Relaxed point defects in CdInPS (R3m)

Each is one defect in a periodic cell, named by the atoms that it adds and removes. Nearby atoms may have rearranged, and its site needn't be the most stable one. Unless it was free, the lattice is the bulk crystal's, which may come from another functional.

One S vacancy (Cd12In12P12S11, charge +2), relaxed in r2SCAN+rVV10:
47
Lattice="-8.2958 2.3948 -6.7899 -2.074 -8.3818 -6.7899 -10.3698 1.1974 6.7899" pbc="T T T"
P -10.36 -5.982 -10.966
In -10.407 -3.573 -10.244
S -4.163 -7.156 -7.717
S -14.51 -3.557 -7.749
S -10.351 -3.604 -7.719
S -6.202 -3.575 -7.731
S -8.281 -0.022 -7.72
Cd -12.436 -4.762 -6.815
Cd -8.256 -4.767 -6.81
Cd -4.168 -4.772 -6.756
Cd -14.488 -1.178 -6.77
Cd -10.387 -1.231 -6.799
Cd -6.219 -1.215 -6.753
Cd -16.17 -5.026 -6.608
Cd -8.739 2.143 -6.583
P -12.49 -4.766 -4.254
P -8.273 -4.781 -4.255
P -14.505 -1.192 -4.257
P -10.363 -1.167 -4.27
P -12.411 2.383 -4.269
P -16.603 -4.785 -4.192
P -4.164 -4.782 -4.246
P -18.668 -1.211 -4.193
P -6.221 -1.218 -4.242
In -10.381 -6 -3.914
In -6.214 -6.02 -3.491
In -16.556 -2.373 -3.457
In -12.415 -2.362 -3.493
In -8.32 -2.377 -3.493
In -14.469 1.202 -3.492
In -6.222 1.154 -3.456
In -14.525 -6.026 -3.438
In -4.156 -2.403 -3.44
In -10.369 1.195 -3.387
S -12.469 -2.41 -0.964
S -8.266 -2.411 -0.961
S -14.544 1.188 -0.962
S -4.133 -2.386 -0.926
S -10.383 1.19 -0.876
S -6.224 1.218 -0.931
Cd -12.481 -0.019 -0.009
Cd -8.271 -0.01 -0.032
Cd -4.188 0.002 -0.007
Cd -10.37 -3.113 0.18
P -8.295 -0.059 2.53
P -12.464 -0.011 2.523
In -10.407 -1.184 3.348

One S vacancy (Cd12In12P12S11, charge -2), loosely relaxed in r2SCAN+rVV10:
47
Lattice="-8.2958 2.3948 -6.7899 -2.074 -8.3818 -6.7899 -10.3698 1.1974 6.7899" pbc="T T T"
P -10.366 -5.956 -11.104
In -10.327 -3.591 -10.204
S -4.273 -7.129 -7.791
S -6.314 -3.589 -7.757
S -14.382 -3.668 -7.661
S -10.345 -3.503 -7.666
S -8.261 0.32 -7.665
Cd -16.821 -4.677 -7.208
Cd -6.312 -1.154 -6.823
Cd -10.283 -1.044 -6.786
Cd -8.349 -4.847 -6.72
Cd -12.307 -4.82 -6.573
P -16.607 -4.769 -4.522
P -4.115 -4.793 -4.271
P -14.496 -1.272 -4.282
P -6.247 -1.208 -4.261
P -18.682 -1.147 -4.279
P -8.308 -4.849 -4.181
P -10.363 -1.206 -4.246
P -12.449 2.386 -4.239
P -12.185 -4.966 -4.018
In -14.503 -5.909 -3.55
In -12.422 -2.499 -3.462
In -16.634 -2.421 -3.534
In -4.141 -2.383 -3.49
In -14.534 1.125 -3.477
In -10.343 1.203 -3.48
In -6.198 1.228 -3.539
In -6.175 -5.976 -3.418
In -8.302 -2.445 -3.412
In -10.024 -6.227 -2.734
S -6.277 1.161 -0.981
S -8.482 -2.579 -0.878
S -4.176 -2.401 -0.939
S -12.5 -2.328 -0.938
S -14.527 1.129 -0.941
S -10.342 1.235 -0.93
Cd -12.194 -6.519 -0.089
Cd -10.766 -4.103 -0.05
Cd -6.291 -3.641 -0.033
Cd -14.573 -3.548 -0.035
Cd -8.354 -0.133 -0.008
Cd -12.426 0.026 0.013
Cd -4.187 0.007 0.009
P -12.429 0.023 2.547
P -8.263 0.03 2.533
In -10.325 -1.161 3.373

One S vacancy (Cd12In12P12S11, charge -1, atomic moments summing to 0.5 μB), relaxed in r2SCAN+rVV10:
47
Lattice="-8.2958 2.3948 -6.7899 -2.074 -8.3818 -6.7899 -10.3698 1.1974 6.7899" pbc="T T T"
P -10.334 -5.944 -11.14
In -10.352 -3.587 -10.214
S -4.159 -7.153 -7.782
S -14.473 -3.659 -7.656
S -6.319 -3.611 -7.722
S -10.361 -3.53 -7.679
S -8.26 0.246 -7.706
Cd -16.854 -4.67 -7.101
Cd -4.197 -4.762 -6.812
Cd -6.293 -1.173 -6.815
Cd -10.297 -1.079 -6.79
Cd -8.374 -4.852 -6.682
Cd -12.357 -4.824 -6.64
P -16.615 -4.773 -4.461
P -4.141 -4.795 -4.26
P -18.678 -1.188 -4.293
P -14.51 -1.249 -4.258
P -10.356 -1.204 -4.251
P -6.249 -1.213 -4.257
P -12.443 2.393 -4.255
P -12.25 -4.914 -4.081
P -8.342 -4.851 -4.129
In -14.509 -5.933 -3.548
In -12.429 -2.459 -3.463
In -16.624 -2.424 -3.49
In -4.144 -2.386 -3.487
In -14.526 1.152 -3.472
In -10.333 1.213 -3.522
In -6.202 1.213 -3.514
In -6.199 -5.985 -3.411
In -8.302 -2.431 -3.398
In -10.206 -6.124 -2.812
S -10.329 1.226 -0.965
S -6.242 1.171 -0.961
S -8.445 -2.525 -0.855
S -12.466 -2.383 -0.93
S -4.165 -2.4 -0.938
S -14.536 1.175 -0.937
Cd -12.134 -6.703 -0.131
Cd -10.608 -4.022 -0.068
Cd -6.266 -3.624 -0.011
Cd -8.326 -0.067 0.02
Cd -12.423 0.02 -0.02
Cd -4.133 0.011 -0.004
P -12.437 0.014 2.517
P -8.271 0.056 2.573
In -10.339 -1.176 3.324

One P vacancy (Cd12In12P11S12, charge -3), relaxed in r2SCAN+rVV10:
47
Lattice="-8.2958 2.3948 -6.7899 -2.074 -8.3818 -6.7899 -10.3698 1.1974 6.7899" pbc="T T T"
Cd -10.122 -5.842 -13.117
In -10.634 -4.144 -10.687
S -10.385 -3.558 -7.852
S -14.51 -3.587 -7.754
S -6.256 -3.609 -7.789
S -4.049 -7.206 -7.675
S -8.267 0.102 -7.673
Cd -8.389 -4.839 -6.891
Cd -4.207 -4.795 -6.787
Cd -12.377 -4.709 -6.764
Cd -6.256 -1.238 -6.787
Cd -16.572 -4.778 -6.744
Cd -10.302 -1.23 -6.748
P -8.345 -4.818 -4.337
P -4.173 -4.754 -4.262
P -14.533 -1.208 -4.251
P -6.204 -1.236 -4.262
P -16.777 -4.874 -4.22
P -12.497 -4.715 -4.22
P -18.833 -1.317 -4.22
P -10.313 -0.984 -4.196
P -12.231 2.337 -4.199
In -6.829 1.244 -3.881
In -10.426 -6.02 -3.522
In -6.243 -5.996 -3.547
In -16.67 -2.44 -3.55
In -8.315 -2.408 -3.546
In -12.365 -2.294 -3.465
In -14.388 1.211 -3.465
In -14.613 -5.935 -3.407
In -4.153 -2.398 -3.419
In -9.802 1.527 -3.223
S -6.202 1.17 -1.057
S -10.28 -5.937 -1.012
S -8.29 -2.389 -0.963
S -12.45 -2.375 -0.919
S -4.12 -2.378 -0.879
S -14.503 1.183 -0.919
S -10.374 1.197 -0.695
Cd -10.353 -3.582 0.045
Cd -6.216 -3.586 -0.009
Cd -8.196 0.02 0.029
Cd -4.142 0.075 0.039
Cd -12.472 -0.017 0.112
P -8.255 -0.084 2.573
P -12.422 0.012 2.635
In -10.373 -1.308 3.383

One P vacancy (Cd12In12P11S12, charge +1), loosely relaxed in r2SCAN+rVV10:
47
Lattice="-8.2958 2.3948 -6.7899 -2.074 -8.3818 -6.7899 -10.3698 1.1974 6.7899" pbc="T T T"
In -10.443 -3.832 -10.204
S -4.226 -7.138 -7.72
S -14.537 -3.599 -7.725
S -10.393 -3.623 -7.693
S -6.209 -3.584 -7.691
S -8.298 -0.087 -7.719
Cd -16.593 -4.799 -6.793
Cd -8.297 -4.769 -6.758
Cd -10.426 -1.215 -6.752
Cd -12.486 -4.787 -6.723
P -16.72 -4.742 -4.257
P -14.497 -1.185 -4.262
P -8.335 -4.806 -4.238
P -4.126 -4.826 -4.23
P -12.488 -4.711 -4.199
P -18.731 -1.365 -4.242
P -6.244 -1.193 -4.231
P -10.296 -1.007 -4.234
P -12.281 2.387 -4.238
In -10.428 -6.027 -3.522
In -6.243 -5.987 -3.48
In -14.61 -5.945 -3.494
In -8.334 -2.405 -3.472
In -4.12 -2.394 -3.451
In -9.968 1.472 -3.464
In -16.562 -2.363 -3.423
In -12.373 -2.281 -3.439
In -14.401 1.202 -3.443
In -6.322 1.201 -3.385
S -10.377 -5.993 -0.946
S -12.421 -2.358 -0.915
S -8.321 -2.407 -0.93
S -4.169 -2.402 -0.93
S -14.478 1.197 -0.918
S -10.312 1.241 -0.936
S -6.271 1.208 -0.886
Cd -10.383 -3.594 0.015
Cd -6.257 -3.608 -0.01
Cd -14.484 -3.541 0.039
Cd -16.535 0.005 0.035
Cd -12.386 0.035 0.007
Cd -4.194 -0.034 0.035
Cd -8.336 -0.034 0.063
P -12.415 0.019 2.548
P -8.271 -0.089 2.589
In -10.399 -1.324 3.297
Cd -10.428 1.166 6.176

One P vacancy (Cd12In12P11S12, charge -1), relaxed in r2SCAN+rVV10:
47
Lattice="-8.2958 2.3948 -6.7899 -2.074 -8.3818 -6.7899 -10.3698 1.1974 6.7899" pbc="T T T"
In -10.681 -3.935 -10.265
S -6.244 -3.618 -7.762
S -4.191 -7.131 -7.695
S -14.533 -3.595 -7.723
S -10.378 -3.541 -7.692
S -8.265 -0.084 -7.709
Cd -8.342 -4.819 -6.797
Cd -16.565 -4.824 -6.737
Cd -12.428 -4.736 -6.72
Cd -10.396 -1.193 -6.657
P -8.366 -4.828 -4.258
P -14.539 -1.215 -4.255
P -16.837 -4.865 -4.222
P -12.508 -4.694 -4.185
P -4.2 -4.722 -4.231
P -18.857 -1.399 -4.218
P -6.195 -1.278 -4.237
P -12.195 2.345 -4.165
P -10.287 -0.928 -4.147
In -10.45 -6.039 -3.526
In -6.254 -5.998 -3.505
In -14.653 -5.92 -3.484
In -16.657 -2.442 -3.513
In -8.329 -2.411 -3.506
In -4.095 -2.359 -3.451
In -12.358 -2.254 -3.462
In -6.683 1.118 -3.537
In -14.366 1.197 -3.472
In -9.664 1.64 -3.454
S -10.344 -5.983 -0.942
S -8.313 -2.41 -0.931
S -4.125 -2.374 -0.908
S -12.426 -2.337 -0.917
S -14.463 1.177 -0.928
S -6.202 1.177 -0.942
S -10.235 1.285 -0.931
Cd -6.221 -3.588 -0.012
Cd -14.519 -3.501 0.046
Cd -16.51 -0.065 0.041
Cd -12.329 0.069 -0.003
Cd -10.387 -3.57 0.055
Cd -8.245 -0.006 0.053
Cd -4.187 -0.004 0.115
P -8.255 -0.108 2.591
P -12.369 0.04 2.55
In -10.384 -1.368 3.293
Cd -10.391 1.168 6.208

One P vacancy (Cd12In12P11S12, charge +2, atomic moments summing to 0.4 μB), relaxed in r2SCAN+rVV10:
47
Lattice="-8.2958 2.3948 -6.7899 -2.074 -8.3818 -6.7899 -10.3698 1.1974 6.7899" pbc="T T T"
In -10.417 -3.335 -10.121
S -4.228 -7.153 -7.723
S -14.535 -3.59 -7.707
S -10.391 -3.631 -7.678
S -6.211 -3.582 -7.689
S -8.309 -0.08 -7.719
Cd -16.593 -4.81 -6.816
Cd -8.27 -4.768 -6.758
Cd -10.429 -1.21 -6.763
Cd -12.505 -4.8 -6.736
P -4.212 -4.796 -4.28
P -16.634 -4.733 -4.28
P -18.651 -1.276 -4.273
P -6.254 -1.26 -4.277
P -14.505 -1.188 -4.259
P -12.388 2.408 -4.251
P -8.323 -4.8 -4.242
P -12.458 -4.744 -4.218
P -10.33 -1.132 -4.249
In -14.547 -5.957 -3.493
In -10.397 -6.005 -3.495
In -4.123 -2.391 -3.459
In -6.271 -5.995 -3.431
In -16.547 -2.366 -3.399
In -8.336 -2.426 -3.428
In -12.42 -2.336 -3.447
In -14.463 1.19 -3.445
In -10.283 1.268 -3.436
In -5.951 0.998 -3.314
S -10.375 -5.988 -0.926
S -12.426 -2.359 -0.926
S -8.307 -2.406 -0.915
S -4.167 -2.404 -0.942
S -14.479 1.196 -0.924
S -10.334 1.222 -0.923
S -6.27 1.205 -0.888
Cd -14.479 -3.553 -0.016
Cd -10.39 -3.581 -0.018
Cd -6.245 -3.601 0.005
Cd -16.539 0.018 -0.014
Cd -12.411 0.019 0.015
Cd -4.191 -0.043 0.027
Cd -8.341 -0.042 0.055
P -12.427 0.01 2.549
P -8.274 -0.04 2.573
In -10.368 -1.249 3.301
Cd -10.423 1.171 6.208

One P vacancy (Cd12In12P11S12, charge -2, atomic moments summing to 0.5 μB), loosely relaxed in r2SCAN+rVV10:
47
Lattice="-8.2958 2.3948 -6.7899 -2.074 -8.3818 -6.7899 -10.3698 1.1974 6.7899" pbc="T T T"
Cd -10.196 -5.932 -13.162
In -10.661 -4.032 -10.476
S -10.386 -3.564 -7.801
S -6.255 -3.622 -7.771
S -14.513 -3.589 -7.749
S -8.261 0.077 -7.673
S -4.036 -7.217 -7.641
Cd -8.376 -4.842 -6.845
Cd -4.182 -4.782 -6.786
Cd -10.32 -1.206 -6.752
Cd -6.226 -1.243 -6.792
Cd -16.563 -4.789 -6.745
Cd -12.402 -4.733 -6.749
P -8.377 -4.832 -4.295
P -4.196 -4.733 -4.262
P -6.198 -1.27 -4.269
P -14.539 -1.212 -4.257
P -16.758 -4.877 -4.219
P -12.491 -4.706 -4.208
P -18.838 -1.344 -4.219
P -10.298 -0.973 -4.208
P -12.26 2.363 -4.237
In -6.731 1.191 -3.792
In -10.454 -6.04 -3.47
In -6.255 -5.984 -3.532
In -16.668 -2.448 -3.526
In -8.315 -2.415 -3.53
In -12.367 -2.274 -3.465
In -14.395 1.202 -3.472
In -14.593 -5.944 -3.396
In -4.121 -2.377 -3.441
In -9.825 1.565 -3.405
S -6.232 1.185 -1.075
S -8.298 -2.394 -0.954
S -10.337 -5.975 -0.933
S -12.439 -2.359 -0.924
S -4.121 -2.373 -0.902
S -14.488 1.185 -0.93
S -10.314 1.237 -0.854
Cd -10.362 -3.579 0.046
Cd -6.214 -3.584 -0.016
Cd -12.403 0.027 0.045
Cd -8.224 0.018 0.025
Cd -4.16 0.068 0.004
P -8.264 -0.09 2.568
P -12.394 0.028 2.585
In -10.382 -1.317 3.369

One In vacancy (Cd12In11P12S12, charge -3), loosely relaxed in r2SCAN+rVV10:
47
Lattice="-8.2958 2.3948 -6.7899 -2.074 -8.3818 -6.7899 -10.3698 1.1974 6.7899" pbc="T T T"
P -10.371 -5.994 -11.042
In -10.356 -3.588 -10.233
S -4.129 -7.206 -7.742
S -14.482 -3.616 -7.712
S -10.36 -3.61 -7.71
S -6.232 -3.599 -7.72
S -8.303 0.022 -7.745
Cd -16.683 -4.721 -6.808
Cd -14.564 -1.226 -6.762
Cd -10.356 -1.204 -6.782
Cd -12.45 -4.815 -6.616
Cd -8.285 -4.788 -6.596
P -16.546 -4.812 -4.252
P -4.163 -4.815 -4.254
P -18.66 -1.157 -4.252
P -6.248 -1.204 -4.254
P -14.486 -1.185 -4.223
P -10.373 -1.236 -4.247
P -12.473 2.403 -4.247
P -12.085 -5.061 -4.13
P -8.571 -4.956 -4.108
In -12.437 -2.61 -3.553
In -14.694 1.302 -3.553
In -14.361 -5.941 -3.544
In -6.343 -5.922 -3.503
In -8.297 -2.544 -3.506
In -16.583 -2.394 -3.493
In -4.15 -2.4 -3.491
In -10.405 1.171 -3.474
In -6.203 1.2 -3.443
S -10.351 -5.981 -1.065
S -12.428 -2.418 -0.959
S -14.527 1.219 -0.96
S -8.298 -2.361 -0.925
S -4.159 -2.404 -0.941
S -10.371 1.191 -0.948
S -6.231 1.207 -0.92
Cd -12.318 -7.115 -0.021
Cd -10.36 -3.713 -0.018
Cd -14.501 -3.608 -0.012
Cd -16.595 0.022 -0.012
Cd -12.462 -0.013 -0.033
Cd -4.145 0.011 0.009
Cd -8.319 -0.007 0.175
P -12.451 -0.008 2.514
P -8.348 0.433 2.66
In -10.251 -1.095 3.244

One In vacancy (Cd12In11P12S12, charge -2, atomic moments summing to 0.5 μB), relaxed in r2SCAN+rVV10:
47
Lattice="-8.2958 2.3948 -6.7899 -2.074 -8.3818 -6.7899 -10.3698 1.1974 6.7899" pbc="T T T"
P -10.363 -5.988 -11.055
In -10.376 -3.578 -10.255
S -4.11 -7.204 -7.739
S -14.501 -3.626 -7.694
S -10.404 -3.589 -7.726
S -6.258 -3.618 -7.72
S -8.289 0.038 -7.739
Cd -8.352 -4.826 -6.774
Cd -16.696 -4.748 -6.782
Cd -14.556 -1.225 -6.759
Cd -10.34 -1.187 -6.788
Cd -12.46 -4.816 -6.61
P -4.2 -4.804 -4.258
P -6.26 -1.245 -4.258
P -8.388 -4.851 -4.235
P -16.532 -4.84 -4.234
P -14.518 -1.202 -4.219
P -10.424 -1.215 -4.249
P -18.675 -1.125 -4.234
P -12.483 2.35 -4.249
P -12.076 -4.999 -4.134
In -14.334 -5.937 -3.525
In -12.481 -2.586 -3.536
In -16.619 -2.415 -3.498
In -4.142 -2.395 -3.473
In -10.38 1.187 -3.46
In -6.21 1.176 -3.465
In -14.698 1.254 -3.534
In -6.294 -6.035 -3.433
In -8.373 -2.445 -3.433
S -10.311 -5.957 -1.059
S -12.443 -2.411 -0.953
S -14.526 1.2 -0.951
S -8.312 -2.372 -0.904
S -4.156 -2.405 -0.933
S -10.361 1.197 -0.938
S -6.232 1.16 -0.936
Cd -12.287 -7.098 -0.034
Cd -10.384 -3.709 0.009
Cd -14.513 -3.608 -0.02
Cd -16.598 0.006 -0.02
Cd -12.455 -0.012 -0.03
Cd -4.122 0.013 0.003
Cd -8.322 -0.008 0.178
P -12.43 0.004 2.525
P -8.288 0.417 2.655
In -10.231 -1.067 3.265

One interstitial S atom (Cd12In12P12S13, charge -2), relaxed in r2SCAN+rVV10:
49
Lattice="-8.2958 2.3948 -6.7899 -2.074 -8.3818 -6.7899 -10.3698 1.1974 6.7899" pbc="T T T"
P -10.33 -5.965 -11.135
In -10.381 -3.592 -10.261
S -4.039 -6.698 -7.662
S -14.638 -3.79 -7.742
S -10.354 -3.524 -7.721
S -7.816 -0.147 -7.664
S -6.278 -3.624 -7.626
Cd -8.355 -4.824 -6.757
Cd -12.438 -4.698 -6.789
Cd -10.475 -1.063 -6.843
Cd -16.722 -4.916 -6.747
Cd -15.075 -1.513 -6.652
P -12.431 -4.78 -4.265
P -10.345 -1.185 -4.305
P -12.419 2.411 -4.303
P -16.573 -4.813 -4.22
P -8.281 -4.776 -4.231
P -18.676 -1.17 -4.22
P -14.612 -1.248 -4.168
P -4.119 -4.649 -4.121
P -6.083 -1.243 -4.119
In -10.325 1.223 -3.551
In -10.355 -5.976 -3.459
In -6.181 -5.968 -3.477
In -12.441 -2.376 -3.514
In -8.259 -2.364 -3.474
In -14.501 1.193 -3.512
In -6.226 1.186 -3.47
In -14.478 -6.011 -3.346
In -16.663 -2.435 -3.341
In -3.995 -2.31 -3.05
S -2.241 -1.295 -1.338
S -8.532 -2.393 -0.95
S -12.402 -2.231 -0.99
S -14.356 1.154 -0.988
S -10.155 1.325 -1.031
S -10.407 -6.007 -0.933
S -6.155 1.177 -0.93
S -4.788 -2.765 -0.65
Cd -4.091 -0.17 -0.051
Cd -0.145 -0.083 -0.121
Cd -12.181 0.153 -0.089
Cd -10.548 -3.643 0.044
Cd -8.218 -0.032 0.001
Cd -14.437 -3.259 0.153
Cd -16.263 -0.097 0.156
P -12.378 0.039 2.378
P -8.282 0.008 2.525
In -10.372 -1.15 3.442

One interstitial S atom (Cd12In12P12S13, charge -1, atomic moments summing to 0.7 μB), relaxed in r2SCAN+rVV10:
49
Lattice="-8.2958 2.3948 -6.7899 -2.074 -8.3818 -6.7899 -10.3698 1.1974 6.7899" pbc="T T T"
P -10.338 -5.969 -11.127
In -10.366 -3.592 -10.279
S -4.042 -6.808 -7.699
S -14.597 -3.734 -7.728
S -10.339 -3.567 -7.741
S -7.916 -0.095 -7.703
S -6.243 -3.608 -7.639
Cd -16.692 -4.876 -6.765
Cd -8.318 -4.804 -6.75
Cd -12.425 -4.721 -6.79
Cd -10.382 -1.2 -6.777
Cd -15.031 -1.495 -6.605
P -12.421 -4.769 -4.269
P -10.341 -1.19 -4.258
P -12.426 2.419 -4.258
P -16.576 -4.79 -4.239
P -8.28 -4.779 -4.229
P -4.117 -4.696 -4.171
P -18.658 -1.183 -4.238
P -6.129 -1.216 -4.171
P -14.578 -1.228 -4.149
In -10.356 -5.975 -3.458
In -6.186 -5.958 -3.466
In -12.431 -2.38 -3.482
In -8.255 -2.377 -3.464
In -14.502 1.207 -3.482
In -10.329 1.224 -3.536
In -6.219 1.201 -3.49
In -14.484 -5.97 -3.4
In -16.641 -2.423 -3.354
In -4.059 -2.341 -3.199
S -2.465 -1.423 -1.189
S -12.384 -2.244 -0.96
S -14.365 1.173 -0.96
S -6.186 1.209 -0.952
S -10.197 1.299 -1.011
S -10.4 -6.003 -0.935
S -8.458 -2.391 -0.938
S -4.736 -2.737 -0.743
Cd -0.119 -0.068 -0.101
Cd -10.493 -3.634 0.026
Cd -8.229 -0.015 -0.001
Cd -4.165 -0.021 0.016
Cd -12.216 0.138 -0.023
Cd -14.419 -3.334 0.102
Cd -16.324 -0.051 0.103
P -12.383 0.038 2.463
P -8.269 0.016 2.52
In -10.339 -1.174 3.385

One interstitial P atom (Cd12In12P13S12, charge +1), loosely relaxed in r2SCAN+rVV10:
49
Lattice="-8.2958 2.3948 -6.7899 -2.074 -8.3818 -6.7899 -10.3698 1.1974 6.7899" pbc="T T T"
P -10.292 -6.063 -11.023
In -10.326 -3.683 -10.151
S -6.13 -3.711 -7.825
S -14.551 -3.631 -7.754
S -4.085 -7.248 -7.727
S -8.201 -0.018 -7.665
S -10.347 -3.669 -7.638
Cd -8.203 -4.837 -6.9
Cd -16.586 -4.864 -6.8
Cd -4.112 -4.877 -6.77
Cd -10.258 -1.261 -6.815
Cd -12.495 -4.759 -6.746
P -5.956 -1.446 -4.405
P -14.647 -1.208 -4.446
P -16.581 -4.95 -4.275
P -4.063 -4.9 -4.251
P -8.078 -4.685 -4.344
P -10.604 -1.117 -4.284
P -12.449 2.325 -4.337
P -12.408 -4.748 -4.227
P -18.682 -1.183 -4.066
In -16.622 -2.52 -3.571
In -6.149 -6.125 -3.485
In -14.444 -6.014 -3.456
In -3.807 -2.493 -3.508
In -12.666 -2.366 -3.492
In -6.202 0.98 -3.488
In -14.491 1.125 -3.498
In -10.369 1.286 -3.48
In -10.258 -5.748 -3.346
P -6.92 -3.082 -3.295
In -8.996 -1.98 -2.72
S -4.044 -2.464 -0.978
S -12.5 -2.377 -0.968
S -14.467 1.142 -0.971
S -6.189 1.112 -0.955
S -10.356 1.256 -0.956
S -10.322 -5.909 -0.844
Cd -6.3 -3.539 -0.278
S -8.585 -2.22 -0.336
Cd -16.517 -0.143 -0.149
Cd -4.092 -0.078 -0.07
Cd -12.391 -0.002 -0.016
Cd -18.607 3.578 0.026
Cd -8.311 0.278 0.212
Cd -10.649 -3.637 0.252
P -12.214 0.001 2.5
P -8.145 0.204 2.699
In -10.168 -1.139 3.382

One interstitial P atom (Cd12In12P13S12, charge +3), loosely relaxed in r2SCAN+rVV10:
49
Lattice="-8.2958 2.3948 -6.7899 -2.074 -8.3818 -6.7899 -10.3698 1.1974 6.7899" pbc="T T T"
P -10.311 -5.957 -11.002
In -10.389 -3.561 -10.108
S -6.252 -3.612 -7.843
S -4.075 -7.149 -7.655
S -14.519 -3.722 -7.68
S -8.228 0.04 -7.655
S -10.369 -3.576 -7.623
Cd -8.245 -4.762 -6.814
Cd -4.242 -4.741 -6.807
Cd -6.226 -1.306 -6.809
Cd -10.318 -1.148 -6.849
Cd -16.595 -4.925 -6.746
Cd -20.674 -4.755 -6.748
Cd -12.421 -4.813 -6.703
P -14.669 -1.29 -4.429
P -10.619 -1.053 -4.341
P -12.441 2.103 -4.341
P -16.571 -4.93 -4.229
P -12.306 -4.727 -4.196
P -8.056 -4.654 -4.235
P -4.394 -4.665 -4.232
P -6.231 -1.482 -4.233
P -18.773 -1.117 -4.229
In -16.74 -2.484 -3.581
In -12.617 -2.353 -3.454
In -14.563 1.018 -3.455
In -14.391 -5.892 -3.377
In -3.748 -2.169 -3.405
In -10.277 1.25 -3.382
In -6.277 -6.467 -3.339
In -10.302 -5.953 -3.28
P -6.238 -3.605 -3.347
In -8.735 -2.206 -3.339
In -6.2 1.161 -3.319
S -4.1 -2.367 -0.968
S -12.531 -2.369 -0.938
S -8.412 -2.329 -0.889
S -14.54 1.109 -0.938
S -10.332 1.22 -0.907
S -10.282 -5.939 -0.81
S -6.204 1.187 -0.834
Cd -6.266 -3.613 -0.213
Cd -12.423 0.013 -0.071
Cd -4.076 0.02 -0.058
Cd -10.491 -3.531 0.044
Cd -8.306 0.036 0.088
P -12.176 0.15 2.452
P -8.168 0.08 2.594
In -10.22 -1.144 3.412

One interstitial P atom (Cd12In12P13S12, charge -1), loosely relaxed in r2SCAN+rVV10:
49
Lattice="-8.2958 2.3948 -6.7899 -2.074 -8.3818 -6.7899 -10.3698 1.1974 6.7899" pbc="T T T"
P -10.295 -5.908 -11.047
In -10.325 -3.516 -10.204
S -4.115 -7.162 -7.771
S -13.008 -1.492 -7.795
S -10.179 -3.538 -7.686
S -7.955 0.105 -7.748
S -14.796 -3.87 -7.642
S -6.193 -3.644 -7.635
Cd -12.435 -4.457 -6.823
Cd -9.995 -1.108 -6.764
Cd -16.85 -4.953 -6.686
Cd -8.249 -4.841 -6.691
Cd -6.103 -1.28 -6.707
Cd -15.071 -1.424 -6.519
P -12.384 -4.685 -4.29
P -4.067 -4.717 -4.29
P -16.582 -4.751 -4.187
P -8.227 -4.734 -4.175
P -6.125 -1.181 -4.19
P -18.622 -1.125 -4.214
P -10.259 -1.122 -4.244
P -12.393 2.53 -4.231
P -14.545 -1.134 -4.104
In -3.908 -2.266 -3.578
In -14.445 -5.92 -3.51
In -12.376 -2.299 -3.53
In -10.319 1.294 -3.515
In -10.334 -5.894 -3.445
In -8.217 -2.347 -3.392
In -6.199 1.213 -3.412
In -14.451 1.307 -3.449
In -6.128 -5.849 -3.312
In -16.6 -2.365 -3.346
P -3.494 -2.172 -1.125
S -12.433 -2.285 -0.982
S -10.237 1.445 -0.996
S -10.395 -5.889 -0.917
S -8.422 -2.282 -0.875
S -14.471 1.135 -0.927
S -6.191 1.198 -0.893
Cd -12.242 0.152 -0.167
Cd -12.442 -7.117 0.011
Cd -14.425 -3.612 -0.015
Cd -4.155 -0.065 0.037
Cd -8.316 0.12 0.025
Cd -10.469 -3.516 0.051
P -12.245 0.129 2.339
P -8.22 0.1 2.543
In -10.283 -1.109 3.327

One interstitial P atom (Cd12In12P13S12, charge -3), loosely relaxed in r2SCAN+rVV10:
49
Lattice="-8.2958 2.3948 -6.7899 -2.074 -8.3818 -6.7899 -10.3698 1.1974 6.7899" pbc="T T T"
P -10.327 -5.966 -11.143
In -10.398 -3.604 -10.229
S -14.627 -3.778 -7.711
S -10.353 -3.509 -7.682
S -4.014 -6.638 -7.573
S -6.265 -3.612 -7.585
S -7.747 -0.154 -7.572
Cd -10.346 -0.962 -6.896
Cd -12.429 -4.716 -6.754
Cd -16.707 -4.921 -6.686
Cd -8.35 -4.817 -6.738
Cd -15.005 -1.475 -6.647
P -10.367 -1.217 -4.334
P -12.46 2.403 -4.335
P -16.563 -4.855 -4.155
P -12.499 -4.875 -4.232
P -8.295 -4.787 -4.206
P -18.708 -1.137 -4.155
P -4.142 -4.651 -4.055
P -14.644 -1.271 -4.149
P -6.096 -1.264 -4.046
In -12.473 -2.445 -3.561
In -14.577 1.194 -3.56
In -10.343 1.212 -3.631
In -6.195 -5.995 -3.455
In -10.371 -5.987 -3.437
In -8.287 -2.367 -3.45
In -6.244 1.175 -3.433
In -14.522 -6.254 -3.306
In -16.695 -2.454 -3.307
In -3.959 -2.292 -3.056
P -2.138 -1.237 -1.61
S -12.388 -2.28 -1.051
S -14.394 1.192 -1.051
S -10.088 1.366 -1.121
S -10.374 -5.983 -0.901
S -8.512 -2.388 -0.918
S -6.143 1.172 -0.887
S -4.69 -2.714 -0.557
Cd -12.152 0.173 -0.38
Cd -3.945 -0.111 -0.109
Cd -0.124 -0.072 -0.134
Cd -8.234 -0.011 0.039
Cd -10.542 -3.616 0.105
Cd -14.409 -3.209 0.23
Cd -16.203 -0.095 0.241
P -12.476 -0.019 2.025
P -8.397 -0.004 2.559
In -10.601 -1.066 3.483
